Relaxed crystal structures

Zn2SnSiAs4 (I-4), relaxed in HSE06:
{"group": "I-4", "cell": {"a": 5.756, "c": 11.365}, "sites": [["Zn", "2a", 0, 0, 0], ["Zn", "2c", 0, 0.5, 0.25], ["Sn", "2b", 0, 0, 0.5], ["Si", "2d", 0, 0.5, 0.75], ["As", "8g", 0.23, 0.2485, 0.8673]]}

ZnAs (Pbca), relaxed in HSE06:
{"group": "Pbca", "cell": {"a": 5.677, "b": 7.304, "c": 7.6}, "sites": [["Zn", "8c", 0.4612, 0.1182, 0.8655], ["As", "8c", 0.1369, 0.0726, 0.1006]]}

SnAs (R-3m), relaxed in HSE06:
{"group": "R-3m", "cell": {"a": 4.061, "c": 25.564}, "sites": [["Sn", "6c", 0, 0, 0.0554], ["As", "6c", 0, 0, 0.2307]]}

SnAs (C2/m), relaxed in HSE06:
{"group": "C2/m", "cell": {"a": 16.967, "b": 4.065, "c": 10.23, "beta": 100.36}, "sites": [["Sn", "4i", 0.0723, 0, 0.0959], ["Sn", "4i", 0.2484, 0, 0.7171], ["Sn", "4i", 0.374, 0, 0.5682], ["As", "4i", 0.0327, 0, 0.3374], ["As", "4i", 0.3374, 0, 0.9565], ["As", "4i", 0.3528, 0, 0.306]]}

SnAs2 (Pbam), relaxed in HSE06:
{"group": "Pbam", "cell": {"a": 15.775, "b": 11.085, "c": 3.922}, "sites": [["Sn", "4g", 0.2786, 0.2343, 0], ["Sn", "4h", 0.1432, 0.4435, 0.5], ["As", "4h", 0.3047, 0.3868, 0.5], ["As", "4g", 0.0927, 0.5822, 0], ["As", "4g", 0.1229, 0.1355, 0], ["As", "4h", 0.0535, 0.2421, 0.5]]}

ZnAs (P21/c), relaxed in HSE06:
{"group": "P2_1/c", "cell": {"a": 4.301, "b": 7.776, "c": 5.833, "beta": 121.55}, "sites": [["Zn", "4e", 0.2408, 0.1296, 0.0647], ["As", "4e", 0.0919, 0.6046, 0.1804]]}

Zn4SiAs4 (P-43m), relaxed in HSE06:
{"group": "P-43m", "cell": {"a": 5.722}, "sites": [["Si", "1a", 0, 0, 0], ["Zn", "1b", 0.5, 0.5, 0.5], ["Zn", "3c", 0, 0.5, 0.5], ["As", "4e", 0.242, 0.242, 0.242]]}

ZnAs2 (I4122), relaxed in HSE06:
{"group": "I4_122", "cell": {"a": 7.664, "c": 4.424}, "sites": [["Zn", "4b", 0, 0, 0.5], ["As", "8f", 0.0507, 0.25, 0.125]]}
